Relaxed structures from a DFT study of an adlayer of NH2 on Si-terminated tetragonal WSi2(112)

They can include metastable forms and reference structures, such as a clean host or a free molecule. Learned potentials proposed many of the starting structures, and made any amorphous part.

A slab (H2NSi60W24), relaxed in rev-vdW-DF2 with the first 48 atoms held:
87
Lattice="12.8777 0 0 -3.2607 9.6582 0 0 0 25" pbc="T T F"
Si 3.079 3.092 6
Si 9.518 3.092 6
Si -0.154 6.311 6
Si 6.285 6.311 6
Si 3.051 9.531 6
Si 9.49 9.531 6
Si 5.51 2.3 6.67
Si 11.949 2.3 6.67
Si 2.276 5.519 6.67
Si 8.715 5.519 6.67
Si -0.957 8.739 6.67
Si 5.482 8.739 6.67
W 1.479 1.485 7.322
W 7.918 1.485 7.322
W 4.685 4.705 7.322
W 11.124 4.705 7.322
W 1.451 7.924 7.322
W 7.89 7.924 7.322
Si 3.887 0.671 7.973
Si 10.326 0.671 7.973
Si 0.654 3.89 7.973
Si 7.093 3.89 7.973
Si 3.86 7.109 7.973
Si 10.299 7.109 7.973
Si 3.085 3.098 8.643
Si 9.524 3.098 8.643
Si -0.148 6.317 8.643
Si 6.29 6.317 8.643
Si 3.057 9.537 8.643
Si 9.496 9.537 8.643
W 5.493 2.283 9.294
W 11.932 2.283 9.294
W 2.26 5.503 9.294
W 8.699 5.503 9.294
W -0.973 8.722 9.294
W 5.465 8.722 9.294
Si 1.462 1.468 9.946
Si 7.901 1.468 9.946
Si 4.668 4.688 9.946
Si 11.107 4.688 9.946
Si 1.435 7.907 9.946
Si 7.874 7.907 9.946
Si 3.893 0.676 10.616
Si 10.332 0.676 10.616
Si 0.66 3.896 10.616
Si 7.099 3.896 10.616
Si 3.866 7.115 10.616
Si 10.304 7.115 10.616
W 3.073 3.094 11.265
W 9.518 3.092 11.27
W -0.158 6.309 11.264
W 6.284 6.309 11.27
W 3.055 9.526 11.262
W 9.488 9.527 11.267
Si 5.51 2.301 11.875
Si 11.943 2.299 11.877
Si 2.27 5.521 11.874
Si 8.708 5.521 11.877
Si -0.956 8.737 11.868
Si 5.474 8.74 11.878
Si 1.467 1.446 12.774
Si 7.898 1.455 12.77
Si 4.664 4.675 12.763
Si 11.115 4.674 12.759
Si 1.424 7.895 12.805
Si 7.875 7.891 12.758
W 3.913 0.694 13.169
W 10.356 0.702 13.175
W 0.685 3.92 13.178
W 7.122 3.923 13.184
W 3.888 7.139 13.175
W 10.335 7.15 13.187
Si 3.079 3.049 13.881
Si 9.527 3.045 13.884
Si -0.155 6.286 13.869
Si 6.289 6.269 13.886
Si 3.052 9.493 13.879
Si 9.489 9.478 13.878
Si -0.7 2.188 14.376
Si 5.637 2.246 14.365
Si 8.941 5.43 14.367
Si 2.422 5.473 14.375
Si 5.677 8.652 14.379
Si -0.785 8.715 14.513
N -0.851 8.724 16.228
H -1.432 8.097 16.779
H -0.303 9.373 16.786

A slab (H2NSi60W24), relaxed in rev-vdW-DF2 with the first 48 atoms held:
87
Lattice="12.8777 0 0 -3.2607 9.6582 0 0 0 25" pbc="T T F"
Si 3.079 3.092 6
Si 9.518 3.092 6
Si -0.154 6.311 6
Si 6.285 6.311 6
Si 3.051 9.531 6
Si 9.49 9.531 6
Si 5.51 2.3 6.67
Si 11.949 2.3 6.67
Si 2.276 5.519 6.67
Si 8.715 5.519 6.67
Si -0.957 8.739 6.67
Si 5.482 8.739 6.67
W 1.479 1.485 7.322
W 7.918 1.485 7.322
W 4.685 4.705 7.322
W 11.124 4.705 7.322
W 1.451 7.924 7.322
W 7.89 7.924 7.322
Si 3.887 0.671 7.973
Si 10.326 0.671 7.973
Si 0.654 3.89 7.973
Si 7.093 3.89 7.973
Si 3.86 7.109 7.973
Si 10.299 7.109 7.973
Si 3.085 3.098 8.643
Si 9.524 3.098 8.643
Si -0.148 6.317 8.643
Si 6.29 6.317 8.643
Si 3.057 9.537 8.643
Si 9.496 9.537 8.643
W 5.493 2.283 9.294
W 11.932 2.283 9.294
W 2.26 5.503 9.294
W 8.699 5.503 9.294
W -0.973 8.722 9.294
W 5.465 8.722 9.294
Si 1.462 1.468 9.946
Si 7.901 1.468 9.946
Si 4.668 4.688 9.946
Si 11.107 4.688 9.946
Si 1.435 7.907 9.946
Si 7.874 7.907 9.946
Si 3.893 0.676 10.616
Si 10.332 0.676 10.616
Si 0.66 3.896 10.616
Si 7.099 3.896 10.616
Si 3.866 7.115 10.616
Si 10.304 7.115 10.616
W 3.075 3.088 11.274
W 9.513 3.091 11.271
W -0.147 6.31 11.3
W 6.269 6.312 11.277
W 3.051 9.519 11.282
W 9.486 9.533 11.275
Si 2.312 5.495 11.847
Si 5.507 2.302 11.887
Si 11.943 2.293 11.877
Si 8.706 5.522 11.882
Si -0.958 8.735 11.888
Si 5.472 8.73 11.9
Si 1.447 1.474 12.743
Si 11.076 4.676 12.727
Si 1.424 7.932 12.742
Si 7.892 1.477 12.763
Si 4.648 4.687 12.8
Si 7.854 7.92 12.763
W 3.926 0.704 13.184
W 10.363 0.712 13.172
W 0.684 3.909 13.176
W 7.13 3.921 13.178
W 3.906 7.141 13.213
W 10.321 7.15 13.18
Si 3.034 3.105 13.896
Si 9.482 3.105 13.892
Si -0.309 6.3 13.916
Si 6.284 6.335 13.875
Si 9.431 9.544 13.893
Si 3.034 9.563 13.886
Si 1.943 5.855 14.255
Si 5.424 2.507 14.405
Si 11.866 2.5 14.378
Si 8.663 5.685 14.403
Si -1.094 9.027 14.392
Si 5.431 8.979 14.443
N 3.162 6.472 15.4
H 3.792 5.807 15.854
H 2.924 7.242 16.032

A slab (H12N6Si60W24), relaxed in rev-vdW-DF2 with the first 48 atoms held:
102
Lattice="12.8777 0 0 -3.2607 9.6582 0 0 0 25" pbc="T T F"
Si 3.079 3.092 6
Si 9.518 3.092 6
Si -0.154 6.311 6
Si 6.285 6.311 6
Si 3.051 9.531 6
Si 9.49 9.531 6
Si 5.51 2.3 6.67
Si 11.949 2.3 6.67
Si 2.276 5.519 6.67
Si 8.715 5.519 6.67
Si -0.957 8.739 6.67
Si 5.482 8.739 6.67
W 1.479 1.485 7.322
W 7.918 1.485 7.322
W 4.685 4.705 7.322
W 11.124 4.705 7.322
W 1.451 7.924 7.322
W 7.89 7.924 7.322
Si 3.887 0.671 7.973
Si 10.326 0.671 7.973
Si 0.654 3.89 7.973
Si 7.093 3.89 7.973
Si 3.86 7.109 7.973
Si 10.299 7.109 7.973
Si 3.085 3.098 8.643
Si 9.524 3.098 8.643
Si -0.148 6.317 8.643
Si 6.29 6.317 8.643
Si 3.057 9.537 8.643
Si 9.496 9.537 8.643
W 5.493 2.283 9.294
W 11.932 2.283 9.294
W 2.26 5.503 9.294
W 8.699 5.503 9.294
W -0.973 8.722 9.294
W 5.465 8.722 9.294
Si 1.462 1.468 9.946
Si 7.901 1.468 9.946
Si 4.668 4.688 9.946
Si 11.107 4.688 9.946
Si 1.435 7.907 9.946
Si 7.874 7.907 9.946
Si 3.893 0.676 10.616
Si 10.332 0.676 10.616
Si 0.66 3.896 10.616
Si 7.099 3.896 10.616
Si 3.866 7.115 10.616
Si 10.304 7.115 10.616
W 3.073 3.085 11.258
W 9.509 3.089 11.279
W -0.167 6.315 11.262
W 6.274 6.312 11.262
W 3.058 9.52 11.259
W 9.495 9.524 11.27
Si 5.493 2.301 11.86
Si 11.931 2.298 11.874
Si -0.95 8.733 11.875
Si 5.481 8.736 11.891
Si 2.275 5.51 11.968
Si 8.718 5.51 11.973
Si 4.661 4.707 12.738
Si 11.11 4.713 12.737
Si 7.886 7.882 12.745
Si 1.473 1.455 12.771
Si 7.915 1.458 12.757
Si 1.439 7.89 12.775
W 0.654 3.892 13.133
W 3.911 0.696 13.175
W 10.352 0.694 13.176
W 7.088 3.911 13.167
W 3.904 7.155 13.204
W 10.355 7.166 13.189
Si 3.142 3.07 13.836
Si -0.122 6.291 13.839
Si 6.313 6.277 13.845
Si 3.053 9.491 13.837
Si 9.483 9.506 13.835
Si 9.621 3.035 13.861
Si 5.68 2.178 14.334
Si 5.709 8.662 14.398
Si -0.602 2.176 14.506
Si -0.803 8.73 14.5
Si 1.881 4.82 15.019
Si 8.464 4.795 15.008
N 3.032 6.253 15.133
N 9.54 6.277 15.143
H 2.564 7.028 15.623
H 9.021 7.024 15.626
H 3.844 5.986 15.706
H 10.361 6.051 15.72
N -0.798 8.738 16.241
N -0.694 2.18 16.265
H 11.564 1.482 16.683
H -0.891 3.094 16.677
N 1.632 4.463 16.691
N 8.095 4.527 16.68
H -0.422 9.56 16.71
H -1.532 8.3 16.795
H 1.213 3.563 16.928
H 7.49 3.746 16.922
H 2.238 4.812 17.43
H 8.731 4.766 17.437

A slab (H12N6Si60W24), relaxed in rev-vdW-DF2 with the first 48 atoms held:
102
Lattice="12.8777 0 0 -3.2607 9.6582 0 0 0 25" pbc="T T F"
Si 3.079 3.092 6
Si 9.518 3.092 6
Si -0.154 6.311 6
Si 6.285 6.311 6
Si 3.051 9.531 6
Si 9.49 9.531 6
Si 5.51 2.3 6.67
Si 11.949 2.3 6.67
Si 2.276 5.519 6.67
Si 8.715 5.519 6.67
Si -0.957 8.739 6.67
Si 5.482 8.739 6.67
W 1.479 1.485 7.322
W 7.918 1.485 7.322
W 4.685 4.705 7.322
W 11.124 4.705 7.322
W 1.451 7.924 7.322
W 7.89 7.924 7.322
Si 3.887 0.671 7.973
Si 10.326 0.671 7.973
Si 0.654 3.89 7.973
Si 7.093 3.89 7.973
Si 3.86 7.109 7.973
Si 10.299 7.109 7.973
Si 3.085 3.098 8.643
Si 9.524 3.098 8.643
Si -0.148 6.317 8.643
Si 6.29 6.317 8.643
Si 3.057 9.537 8.643
Si 9.496 9.537 8.643
W 5.493 2.283 9.294
W 11.932 2.283 9.294
W 2.26 5.503 9.294
W 8.699 5.503 9.294
W -0.973 8.722 9.294
W 5.465 8.722 9.294
Si 1.462 1.468 9.946
Si 7.901 1.468 9.946
Si 4.668 4.688 9.946
Si 11.107 4.688 9.946
Si 1.435 7.907 9.946
Si 7.874 7.907 9.946
Si 3.893 0.676 10.616
Si 10.332 0.676 10.616
Si 0.66 3.896 10.616
Si 7.099 3.896 10.616
Si 3.866 7.115 10.616
Si 10.304 7.115 10.616
W 9.491 9.526 11.249
W 3.077 3.091 11.261
W 9.517 3.096 11.257
W -0.151 6.309 11.261
W 6.286 6.313 11.251
W 3.044 9.535 11.263
Si 5.518 2.298 11.87
Si 2.271 5.52 11.882
Si 8.729 5.519 11.872
Si 5.476 8.723 11.875
Si -0.968 8.762 11.871
Si 11.942 2.298 11.983
Si 1.442 1.468 12.785
Si 7.887 1.47 12.782
Si 4.659 4.675 12.773
Si 11.11 4.689 12.765
Si 1.436 7.894 12.759
Si 7.854 7.908 12.798
W 10.324 0.671 13.128
W 3.938 0.703 13.188
W 0.708 3.943 13.191
W 7.113 3.918 13.155
W 3.877 7.127 13.15
W 10.313 7.15 13.171
Si 3.079 3.058 13.832
Si 9.466 3.155 13.849
Si -0.176 6.272 13.847
Si 6.207 6.296 13.85
Si 3.031 9.499 13.864
Si 9.489 9.543 13.859
Si -0.784 8.662 14.345
Si 5.563 2.42 14.51
Si 2.45 5.524 14.508
Si 8.61 5.733 14.489
Si 5.438 8.934 14.493
Si 11.269 1.9 15.007
N -0.177 3.061 15.128
H 0.596 2.574 15.601
H -0.442 3.861 15.719
N 5.49 2.357 16.245
N 2.379 5.48 16.248
N 8.606 5.775 16.225
N 5.49 8.883 16.255
H 6.41 8.625 16.625
H 4.989 1.601 16.709
N 10.914 1.642 16.673
H 9.379 6.201 16.73
H 4.777 8.311 16.71
H 6.299 2.663 16.78
H 2.071 4.65 16.752
H 8.076 5.112 16.788
H 3.104 5.971 16.768
H 10.061 1.133 16.909
H 11.252 2.225 17.434

A slab (H12N6Si60W24), relaxed in rev-vdW-DF2 with the first 48 atoms held:
102
Lattice="12.8777 0 0 -3.2607 9.6582 0 0 0 25" pbc="T T F"
Si 3.079 3.092 6
Si 9.518 3.092 6
Si -0.154 6.311 6
Si 6.285 6.311 6
Si 3.051 9.531 6
Si 9.49 9.531 6
Si 5.51 2.3 6.67
Si 11.949 2.3 6.67
Si 2.276 5.519 6.67
Si 8.715 5.519 6.67
Si -0.957 8.739 6.67
Si 5.482 8.739 6.67
W 1.479 1.485 7.322
W 7.918 1.485 7.322
W 4.685 4.705 7.322
W 11.124 4.705 7.322
W 1.451 7.924 7.322
W 7.89 7.924 7.322
Si 3.887 0.671 7.973
Si 10.326 0.671 7.973
Si 0.654 3.89 7.973
Si 7.093 3.89 7.973
Si 3.86 7.109 7.973
Si 10.299 7.109 7.973
Si 3.085 3.098 8.643
Si 9.524 3.098 8.643
Si -0.148 6.317 8.643
Si 6.29 6.317 8.643
Si 3.057 9.537 8.643
Si 9.496 9.537 8.643
W 5.493 2.283 9.294
W 11.932 2.283 9.294
W 2.26 5.503 9.294
W 8.699 5.503 9.294
W -0.973 8.722 9.294
W 5.465 8.722 9.294
Si 1.462 1.468 9.946
Si 7.901 1.468 9.946
Si 4.668 4.688 9.946
Si 11.107 4.688 9.946
Si 1.435 7.907 9.946
Si 7.874 7.907 9.946
Si 3.893 0.676 10.616
Si 10.332 0.676 10.616
Si 0.66 3.896 10.616
Si 7.099 3.896 10.616
Si 3.866 7.115 10.616
Si 10.304 7.115 10.616
W 3.076 3.097 11.262
W 9.507 3.095 11.253
W -0.148 6.305 11.256
W 6.288 6.305 11.264
W 3.049 9.532 11.259
W 9.492 9.533 11.258
Si 5.511 2.309 11.869
Si 2.277 5.515 11.881
Si 8.714 5.526 11.877
Si 5.466 8.73 11.88
Si -0.957 8.753 11.866
Si 11.951 2.288 11.98
Si 1.462 1.48 12.768
Si 7.9 1.451 12.766
Si 4.662 4.682 12.783
Si 11.111 4.664 12.758
Si 1.425 7.891 12.784
Si 7.878 7.889 12.785
W 10.323 0.677 13.137
W 3.923 0.685 13.161
W 0.704 3.943 13.194
W 7.128 3.925 13.188
W 3.877 7.126 13.153
W 10.325 7.137 13.154
Si 9.529 3.071 13.842
Si -0.193 6.281 13.831
Si 9.555 9.477 13.844
Si 3.077 3.047 13.85
Si 6.262 6.269 13.866
Si 3.052 9.455 13.873
Si 5.664 2.23 14.337
Si 8.943 5.471 14.511
Si 2.357 5.595 14.502
Si -0.767 8.68 14.493
Si 5.721 8.659 14.498
Si 11.586 1.596 15.012
N -0.163 3.052 15.134
H -0.658 3.813 15.619
H 0.644 2.79 15.716
N 2.317 5.559 16.24
N -0.813 8.716 16.225
N 8.926 5.431 16.252
N 5.689 8.682 16.259
N 11.336 1.237 16.68
H 8.258 4.832 16.735
H 9.056 6.315 16.742
H 5.121 7.97 16.72
H -0.147 9.278 16.749
H 5.486 9.598 16.666
H 1.585 5.1 16.779
H 2.767 6.302 16.768
H -1.258 7.991 16.782
H 10.874 0.355 16.909
H 11.956 1.551 17.422

A slab (H16N8Si60W24), relaxed in rev-vdW-DF2 with the first 48 atoms held:
108
Lattice="12.8777 0 0 -3.2607 9.6582 0 0 0 25" pbc="T T F"
Si 3.079 3.092 6
Si 9.518 3.092 6
Si -0.154 6.311 6
Si 6.285 6.311 6
Si 3.051 9.531 6
Si 9.49 9.531 6
Si 5.51 2.3 6.67
Si 11.949 2.3 6.67
Si 2.276 5.519 6.67
Si 8.715 5.519 6.67
Si -0.957 8.739 6.67
Si 5.482 8.739 6.67
W 1.479 1.485 7.322
W 7.918 1.485 7.322
W 4.685 4.705 7.322
W 11.124 4.705 7.322
W 1.451 7.924 7.322
W 7.89 7.924 7.322
Si 3.887 0.671 7.973
Si 10.326 0.671 7.973
Si 0.654 3.89 7.973
Si 7.093 3.89 7.973
Si 3.86 7.109 7.973
Si 10.299 7.109 7.973
Si 3.085 3.098 8.643
Si 9.524 3.098 8.643
Si -0.148 6.317 8.643
Si 6.29 6.317 8.643
Si 3.057 9.537 8.643
Si 9.496 9.537 8.643
W 5.493 2.283 9.294
W 11.932 2.283 9.294
W 2.26 5.503 9.294
W 8.699 5.503 9.294
W -0.973 8.722 9.294
W 5.465 8.722 9.294
Si 1.462 1.468 9.946
Si 7.901 1.468 9.946
Si 4.668 4.688 9.946
Si 11.107 4.688 9.946
Si 1.435 7.907 9.946
Si 7.874 7.907 9.946
Si 3.893 0.676 10.616
Si 10.332 0.676 10.616
Si 0.66 3.896 10.616
Si 7.099 3.896 10.616
Si 3.866 7.115 10.616
Si 10.304 7.115 10.616
W 3.072 3.099 11.267
W 9.511 3.099 11.267
W -0.156 6.306 11.259
W 6.283 6.306 11.259
W 3.049 9.526 11.262
W 9.488 9.526 11.262
Si 2.279 5.52 11.884
Si 8.718 5.52 11.884
Si -0.967 8.732 11.876
Si 5.472 8.732 11.876
Si 5.507 2.299 11.981
Si 11.946 2.299 11.981
Si 4.684 4.696 12.734
Si 11.122 4.696 12.734
Si 1.451 1.488 12.761
Si 7.89 1.488 12.761
Si 1.411 7.903 12.776
Si 7.849 7.903 12.776
W 3.905 0.663 13.134
W 10.344 0.663 13.134
W 0.701 3.943 13.189
W 7.141 3.943 13.189
W 3.86 7.146 13.156
W 10.299 7.146 13.156
Si 3.06 3.163 13.834
Si 9.499 3.162 13.834
Si -0.248 6.32 13.84
Si 6.191 6.32 13.84
Si 3.033 9.529 13.85
Si 9.472 9.529 13.85
Si 2.205 5.746 14.498
Si 8.644 5.746 14.499
Si -1.026 8.98 14.498
Si 5.413 8.979 14.498
Si 4.806 1.936 15.011
Si 11.244 1.936 15.011
N -0.194 3.088 15.133
N 6.244 3.088 15.133
H 0.572 2.617 15.634
H 7.011 2.618 15.634
H -0.477 3.902 15.697
H 5.961 3.902 15.696
N 2.159 5.738 16.25
N 8.599 5.738 16.25
N -1.005 8.957 16.267
N 5.436 8.956 16.267
H -0.117 8.616 16.649
H 6.324 8.616 16.648
N 4.466 1.659 16.681
N 10.905 1.659 16.681
H 2.962 6.12 16.747
H 9.401 6.12 16.748
H -1.772 8.45 16.714
H 4.669 8.449 16.715
H 1.735 4.973 16.773
H 8.172 4.976 16.774
H 3.632 1.117 16.916
H 10.072 1.117 16.917
H 4.779 2.26 17.439
H 11.221 2.256 17.44

A slab (H16N8Si60W24), relaxed in rev-vdW-DF2 with the first 48 atoms held:
108
Lattice="12.8777 0 0 -3.2607 9.6582 0 0 0 25" pbc="T T F"
Si 3.079 3.092 6
Si 9.518 3.092 6
Si -0.154 6.311 6
Si 6.285 6.311 6
Si 3.051 9.531 6
Si 9.49 9.531 6
Si 5.51 2.3 6.67
Si 11.949 2.3 6.67
Si 2.276 5.519 6.67
Si 8.715 5.519 6.67
Si -0.957 8.739 6.67
Si 5.482 8.739 6.67
W 1.479 1.485 7.322
W 7.918 1.485 7.322
W 4.685 4.705 7.322
W 11.124 4.705 7.322
W 1.451 7.924 7.322
W 7.89 7.924 7.322
Si 3.887 0.671 7.973
Si 10.326 0.671 7.973
Si 0.654 3.89 7.973
Si 7.093 3.89 7.973
Si 3.86 7.109 7.973
Si 10.299 7.109 7.973
Si 3.085 3.098 8.643
Si 9.524 3.098 8.643
Si -0.148 6.317 8.643
Si 6.29 6.317 8.643
Si 3.057 9.537 8.643
Si 9.496 9.537 8.643
W 5.493 2.283 9.294
W 11.932 2.283 9.294
W 2.26 5.503 9.294
W 8.699 5.503 9.294
W -0.973 8.722 9.294
W 5.465 8.722 9.294
Si 1.462 1.468 9.946
Si 7.901 1.468 9.946
Si 4.668 4.688 9.946
Si 11.107 4.688 9.946
Si 1.435 7.907 9.946
Si 7.874 7.907 9.946
Si 3.893 0.676 10.616
Si 10.332 0.676 10.616
Si 0.66 3.896 10.616
Si 7.099 3.896 10.616
Si 3.866 7.115 10.616
Si 10.304 7.115 10.616
W 3.074 3.09 11.262
W 9.513 3.09 11.262
W -0.166 6.316 11.259
W 6.272 6.316 11.259
W 3.06 9.523 11.263
W 9.499 9.523 11.263
Si 5.496 2.303 11.875
Si 11.935 2.303 11.875
Si -0.954 8.74 11.883
Si 5.484 8.741 11.883
Si 2.28 5.51 11.982
Si 8.719 5.509 11.982
Si 4.666 4.707 12.748
Si 11.107 4.707 12.749
Si 1.473 1.459 12.765
Si 7.912 1.459 12.767
Si 1.441 7.891 12.761
Si 7.881 7.889 12.759
W 3.907 0.691 13.149
W 10.347 0.691 13.149
W 0.656 3.895 13.135
W 7.094 3.896 13.135
W 3.911 7.164 13.191
W 10.349 7.164 13.191
Si 3.166 3.032 13.848
Si 9.606 3.033 13.848
Si -0.132 6.289 13.835
Si 6.306 6.286 13.834
Si 3.024 9.501 13.835
Si 9.463 9.5 13.835
Si -0.662 2.206 14.497
Si 5.775 2.207 14.497
Si -0.782 8.734 14.501
Si 5.674 8.72 14.501
Si 1.933 4.8 15.005
Si 8.372 4.8 15.004
N 3.042 6.271 15.13
N 9.481 6.271 15.131
H 2.539 7.034 15.606
H 8.977 7.034 15.606
H 3.85 6.024 15.717
H 10.289 6.024 15.718
N -0.697 2.191 16.261
N 5.738 2.195 16.261
N -0.782 8.718 16.252
N 5.678 8.706 16.252
H 5.145 1.488 16.7
H 11.584 1.486 16.698
H -0.869 3.101 16.694
H 5.561 3.105 16.691
N 1.682 4.447 16.681
N 8.117 4.448 16.68
H -0.583 9.606 16.712
H 5.857 9.599 16.711
H -1.483 8.195 16.776
H 4.995 8.164 16.781
H 1.253 3.552 16.918
H 7.685 3.554 16.915
H 2.271 4.806 17.429
H 8.712 4.798 17.427

A slab (H16N8Si60W24), relaxed in rev-vdW-DF2 with the first 48 atoms held:
108
Lattice="12.8777 0 0 -3.2607 9.6582 0 0 0 25" pbc="T T F"
Si 3.079 3.092 6
Si 9.518 3.092 6
Si -0.154 6.311 6
Si 6.285 6.311 6
Si 3.051 9.531 6
Si 9.49 9.531 6
Si 5.51 2.3 6.67
Si 11.949 2.3 6.67
Si 2.276 5.519 6.67
Si 8.715 5.519 6.67
Si -0.957 8.739 6.67
Si 5.482 8.739 6.67
W 1.479 1.485 7.322
W 7.918 1.485 7.322
W 4.685 4.705 7.322
W 11.124 4.705 7.322
W 1.451 7.924 7.322
W 7.89 7.924 7.322
Si 3.887 0.671 7.973
Si 10.326 0.671 7.973
Si 0.654 3.89 7.973
Si 7.093 3.89 7.973
Si 3.86 7.109 7.973
Si 10.299 7.109 7.973
Si 3.085 3.098 8.643
Si 9.524 3.098 8.643
Si -0.148 6.317 8.643
Si 6.29 6.317 8.643
Si 3.057 9.537 8.643
Si 9.496 9.537 8.643
W 5.493 2.283 9.294
W 11.932 2.283 9.294
W 2.26 5.503 9.294
W 8.699 5.503 9.294
W -0.973 8.722 9.294
W 5.465 8.722 9.294
Si 1.462 1.468 9.946
Si 7.901 1.468 9.946
Si 4.668 4.688 9.946
Si 11.107 4.688 9.946
Si 1.435 7.907 9.946
Si 7.874 7.907 9.946
Si 3.893 0.676 10.616
Si 10.332 0.676 10.616
Si 0.66 3.896 10.616
Si 7.099 3.896 10.616
Si 3.866 7.115 10.616
Si 10.304 7.115 10.616
W 3.069 3.082 11.248
W 9.513 3.081 11.268
W -0.144 6.33 11.32
W 6.265 6.312 11.256
W 3.061 9.518 11.269
W 9.482 9.532 11.261
Si 5.493 2.292 11.871
Si 11.933 2.306 11.869
Si -0.962 8.726 11.9
Si 5.49 8.729 11.886
Si 2.279 5.501 12.006
Si 8.698 5.519 11.977
Si 1.5 7.947 12.599
Si 1.446 1.465 12.74
Si 4.663 4.677 12.74
Si 11.05 4.664 12.701
Si 7.881 1.459 12.766
Si 7.866 7.888 12.758
W 7.09 3.883 13.132
W 3.898 0.687 13.165
W 10.348 0.708 13.19
W 0.67 3.899 13.187
W 3.927 7.142 13.217
W 10.341 7.163 13.185
Si 3.087 3.046 13.834
Si 6.336 6.302 13.834
Si 9.428 9.536 13.811
Si 9.565 3.059 13.851
Si -0.342 6.181 13.873
Si 2.976 9.513 13.864
Si 5.449 8.908 14.382
Si -0.758 2.304 14.537
Si 5.554 2.391 14.498
Si -1.137 9.092 14.492
Si 8.344 4.82 15.005
Si 1.723 5.054 15.141
N 9.415 6.313 15.138
N 3.281 6.064 15.152
H 1.189 7.566 15.288
H 4.078 5.452 15.363
N 0.722 6.65 15.399
H 8.855 7.082 15.53
H 10.187 6.136 15.794
H 3.247 6.763 15.906
H 0.117 6.722 16.227
N 12.051 2.196 16.274
N 5.544 2.356 16.256
N -1.182 8.944 16.26
H 11.298 1.676 16.722
H 4.815 1.815 16.722
H 5.686 3.25 16.728
N 1.604 4.352 16.746
N 8.103 4.444 16.685
H -2.105 8.902 16.698
H -0.531 3.009 16.815
H 1.683 3.336 16.784
H -0.612 9.626 16.763
H 7.777 3.501 16.902
H 8.724 4.794 17.412
H 2.111 4.77 17.529

A slab (H18N9Si60W24), relaxed in rev-vdW-DF2 with the first 48 atoms held:
111
Lattice="12.8777 0 0 -3.2607 9.6582 0 0 0 25" pbc="T T F"
Si 3.079 3.092 6
Si 9.518 3.092 6
Si -0.154 6.311 6
Si 6.285 6.311 6
Si 3.051 9.531 6
Si 9.49 9.531 6
Si 5.51 2.3 6.67
Si 11.949 2.3 6.67
Si 2.276 5.519 6.67
Si 8.715 5.519 6.67
Si -0.957 8.739 6.67
Si 5.482 8.739 6.67
W 1.479 1.485 7.322
W 7.918 1.485 7.322
W 4.685 4.705 7.322
W 11.124 4.705 7.322
W 1.451 7.924 7.322
W 7.89 7.924 7.322
Si 3.887 0.671 7.973
Si 10.326 0.671 7.973
Si 0.654 3.89 7.973
Si 7.093 3.89 7.973
Si 3.86 7.109 7.973
Si 10.299 7.109 7.973
Si 3.085 3.098 8.643
Si 9.524 3.098 8.643
Si -0.148 6.317 8.643
Si 6.29 6.317 8.643
Si 3.057 9.537 8.643
Si 9.496 9.537 8.643
W 5.493 2.283 9.294
W 11.932 2.283 9.294
W 2.26 5.503 9.294
W 8.699 5.503 9.294
W -0.973 8.722 9.294
W 5.465 8.722 9.294
Si 1.462 1.468 9.946
Si 7.901 1.468 9.946
Si 4.668 4.688 9.946
Si 11.107 4.688 9.946
Si 1.435 7.907 9.946
Si 7.874 7.907 9.946
Si 3.893 0.676 10.616
Si 10.332 0.676 10.616
Si 0.66 3.896 10.616
Si 7.099 3.896 10.616
Si 3.866 7.115 10.616
Si 10.304 7.115 10.616
W 3.069 3.08 11.249
W 6.269 6.31 11.249
W 9.51 3.089 11.267
W -0.145 6.331 11.317
W 3.058 9.521 11.27
W 9.489 9.53 11.255
Si 5.49 2.296 11.881
Si 11.936 2.307 11.876
Si -0.962 8.726 11.899
Si 5.475 8.744 11.891
Si 2.288 5.502 12.018
Si 8.704 5.509 11.979
Si 1.499 7.947 12.595
Si 1.449 1.467 12.749
Si 4.653 4.668 12.748
Si 11.055 4.662 12.693
Si 7.877 7.885 12.722
Si 7.901 1.448 12.781
W 7.091 3.888 13.141
W 3.896 0.679 13.161
W 10.346 0.697 13.156
W 0.67 3.903 13.18
W 3.934 7.146 13.191
W 10.337 7.163 13.192
Si 3.11 3.033 13.848
Si 6.329 6.276 13.802
Si 9.409 9.532 13.814
Si 9.579 3.027 13.859
Si -0.339 6.175 13.872
Si 3.005 9.463 13.866
Si 5.728 2.218 14.497
Si -0.745 2.284 14.527
Si 5.778 8.65 14.513
Si -1.138 9.075 14.482
Si 8.374 4.792 15.011
Si 1.748 5.059 15.125
N 3.303 6.085 15.146
N 9.41 6.309 15.142
H 1.188 7.574 15.28
H 4.099 5.475 15.364
N 0.735 6.65 15.39
H 8.828 7.062 15.535
H 10.181 6.152 15.804
H 3.246 6.785 15.899
H 0.137 6.707 16.225
N 5.706 2.21 16.264
N 12.104 2.184 16.267
N 5.833 8.563 16.262
N -1.18 8.954 16.251
H 2.624 0.008 16.742
H 5.072 1.548 16.715
H 11.389 1.636 16.743
H 5.613 3.13 16.701
N 1.627 4.363 16.735
N 8.111 4.433 16.69
H -2.104 8.891 16.687
H -0.479 3.003 16.801
H 1.726 3.349 16.778
H 5.328 7.851 16.789
H 5.886 9.439 16.779
H 7.723 3.514 16.907
H 8.749 4.75 17.418
H 2.117 4.794 17.521
